Relaxed structures: I4/mmm Ca2ZnN2(001) on F-43m BN(110)

3 cells of Ca2ZnN2(001) on 4 of BN(110), with [1-10] along [1-10]; the film is strained by +1.3% and −4.5% in the plane and +0.8% along its normal. The learned potential PET-MAD placed the film on the substrate, for up to three pairs of terminations. DFT then relaxed up to 6 Å on each side of the interface, with the rest of the substrate held and the rest of the film rigid, and the same atoms of each slab alone.

The interface (44 B, 24 Ca, 68 N and 12 Zn atoms), relaxed in r2SCAN+rVV10:
148
Lattice="-5.1061 0 0 -2.5531 -7.2211 0 0 0 51.84" pbc="T T F"
N -6.383 -4.457 6.668
N -3.83 -4.457 6.668
N -3.83 -0.846 6.668
N -1.277 -0.846 6.668
B -5.107 -3.8 6.887
B -2.554 -3.8 6.887
B -5.107 -0.19 6.887
B -2.554 -0.19 6.887
N -5.106 -6.298 7.909
N -2.553 -6.298 7.909
B -6.383 -5.42 7.891
B -3.83 -5.42 7.891
N -5.106 -2.687 7.909
N -2.553 -2.687 7.909
B -3.83 -1.809 7.891
B -1.277 -1.809 7.891
N -6.383 -4.515 9.216
N -3.83 -4.515 9.216
B -5.106 -3.614 9.232
B -2.553 -3.614 9.232
N -3.83 -0.904 9.216
N -1.277 -0.904 9.216
B -5.106 -0.004 9.232
B -2.553 -0.004 9.232
N -5.106 -6.319 10.484
N -2.553 -6.319 10.484
B -6.383 -5.416 10.484
B -3.83 -5.416 10.484
N -5.106 -2.708 10.484
N -2.553 -2.708 10.484
B -3.83 -1.805 10.484
B -1.276 -1.805 10.484
N -6.383 -4.513 11.761
N -3.83 -4.513 11.761
B -5.106 -3.611 11.761
B -2.553 -3.611 11.761
N -3.83 -0.903 11.761
N -1.277 -0.903 11.761
B -2.553 0 11.761
B 0 0 11.761
N -5.106 -6.319 13.037
N -2.553 -6.319 13.037
B -6.383 -5.416 13.037
B -3.83 -5.416 13.037
N -5.106 -2.708 13.037
N -2.553 -2.708 13.037
B -3.83 -1.805 13.037
B -1.276 -1.805 13.037
N -6.383 -4.513 14.314
N -3.83 -4.513 14.314
B -5.106 -3.611 14.314
B -2.553 -3.611 14.314
N -3.83 -0.903 14.314
N -1.277 -0.903 14.314
B -2.553 0 14.314
B 0 0 14.314
N -5.106 -6.319 15.59
N -2.553 -6.319 15.59
B -6.383 -5.416 15.59
B -3.83 -5.416 15.59
N -5.106 -2.708 15.59
N -2.553 -2.708 15.59
B -3.83 -1.805 15.59
B -1.276 -1.805 15.59
N -6.381 -4.509 16.86
N -3.828 -4.511 16.86
B -5.104 -3.614 16.852
B -2.553 -3.612 16.856
N -3.829 -0.9 16.864
N -1.277 -0.9 16.855
B -5.106 -0.003 16.851
B -2.553 -0.005 16.854
N -5.104 -6.304 18.169
N -2.553 -6.294 18.162
B -6.377 -5.415 18.19
B -3.833 -5.417 18.184
N -5.102 -2.684 18.159
N -2.554 -2.687 18.167
B -3.83 -1.804 18.192
B -1.274 -1.804 18.182
B -5.101 -3.771 19.198
B -2.551 -3.795 19.191
B -5.111 -0.177 19.177
B -2.547 -0.179 19.215
N -3.833 -4.461 19.428
N -6.373 -4.44 19.416
N -1.271 -0.856 19.417
N -3.834 -0.834 19.435
Ca -4.49 -5.175 22.019
Ca -1.936 -2.765 22.097
Ca -4.49 -0.414 22.102
N -4.538 -2.794 22.421
N -1.994 -5.192 22.47
N -1.994 -0.367 22.456
Zn -4.538 -2.805 24.236
Zn -1.984 -5.202 24.272
Zn -1.99 -0.341 24.264
N -1.974 -5.186 26.101
N -4.528 -2.78 26.064
N -1.976 -0.371 26.092
Ca -4.529 -5.186 26.29
Ca -1.974 -2.78 26.283
Ca -4.53 -0.375 26.286
Ca -1.977 -5.187 28.488
Ca -4.53 -2.78 28.488
Ca -1.977 -0.373 28.488
N -4.529 -5.187 28.715
N -1.976 -2.78 28.715
N -4.529 -0.373 28.715
Zn -4.53 -5.187 30.541
Zn -1.977 -2.78 30.541
Zn -4.53 -0.373 30.541
N -4.529 -5.186 32.368
N -1.976 -2.779 32.368
N -4.529 -0.372 32.368
Ca -1.977 -5.186 32.593
Ca -4.53 -2.779 32.593
Ca -1.977 -0.372 32.593
Ca -4.53 -5.187 34.801
Ca -1.977 -2.78 34.801
Ca -4.53 -0.373 34.801
N -1.976 -5.187 35.028
N -4.529 -2.78 35.028
N -1.976 -0.373 35.028
Zn -1.977 -5.187 36.854
Zn -4.53 -2.78 36.854
Zn -1.977 -0.373 36.854
N -1.976 -5.186 38.681
N -4.529 -2.779 38.681
N -1.976 -0.372 38.681
Ca -4.53 -5.186 38.906
Ca -1.977 -2.779 38.906
Ca -4.53 -0.372 38.906
Ca -1.977 -5.188 41.089
Ca -4.53 -2.78 41.089
Ca -1.977 -0.373 41.089
N -4.526 -5.188 41.306
N -1.973 -2.781 41.306
N -4.526 -0.374 41.306
Zn -4.526 -5.184 43.126
Zn -1.973 -2.777 43.126
Zn -4.526 -0.37 43.126
N -4.526 -5.181 44.952
N -1.973 -2.775 44.952
N -4.526 -0.367 44.952
Ca -1.971 -5.181 45.22
Ca -4.524 -2.775 45.22
Ca -1.971 -0.367 45.22

The strained slab of I4/mmm Ca2ZnN2(001) alone (24 Ca, 24 N and 12 Zn atoms), relaxed in r2SCAN+rVV10:
60
Lattice="-5.1061 0 0 -2.5531 -7.2211 0 0 0 38.4" pbc="T T F"
Ca -4.484 -5.18 7.691
Ca -1.931 -2.773 7.691
Ca -4.484 -0.366 7.691
N -1.935 -5.179 7.93
N -4.488 -2.772 7.931
N -1.935 -0.365 7.93
Zn -1.933 -5.182 9.757
Zn -4.486 -2.775 9.757
Zn -1.933 -0.368 9.756
N -1.933 -5.185 11.578
N -4.486 -2.778 11.578
N -1.933 -0.371 11.578
Ca -4.486 -5.185 11.808
Ca -1.933 -2.778 11.808
Ca -4.486 -0.371 11.807
Ca -1.933 -5.185 13.992
Ca -4.487 -2.778 13.992
Ca -1.933 -0.371 13.992
N -4.486 -5.185 14.219
N -1.933 -2.778 14.219
N -4.486 -0.371 14.219
Zn -4.487 -5.185 16.045
Zn -1.934 -2.778 16.045
Zn -4.487 -0.371 16.045
N -4.486 -5.184 17.872
N -1.933 -2.777 17.872
N -4.486 -0.37 17.872
Ca -1.933 -5.184 18.097
Ca -4.486 -2.777 18.097
Ca -1.933 -0.37 18.097
Ca -4.487 -5.185 20.305
Ca -1.933 -2.778 20.305
Ca -4.487 -0.371 20.305
N -1.933 -5.185 20.532
N -4.486 -2.778 20.532
N -1.933 -0.371 20.532
Zn -1.934 -5.185 22.358
Zn -4.487 -2.778 22.358
Zn -1.934 -0.371 22.358
N -1.933 -5.184 24.185
N -4.486 -2.777 24.185
N -1.933 -0.37 24.185
Ca -4.486 -5.184 24.41
Ca -1.933 -2.777 24.41
Ca -4.486 -0.37 24.41
Ca -1.933 -5.185 26.593
Ca -4.486 -2.778 26.593
Ca -1.933 -0.371 26.593
N -4.483 -5.186 26.81
N -1.93 -2.779 26.81
N -4.483 -0.372 26.81
Zn -4.483 -5.182 28.63
Zn -1.93 -2.775 28.63
Zn -4.483 -0.368 28.63
N -4.482 -5.179 30.456
N -1.929 -2.772 30.456
N -4.482 -0.365 30.456
Ca -1.928 -5.179 30.724
Ca -4.481 -2.772 30.724
Ca -1.928 -0.365 30.724
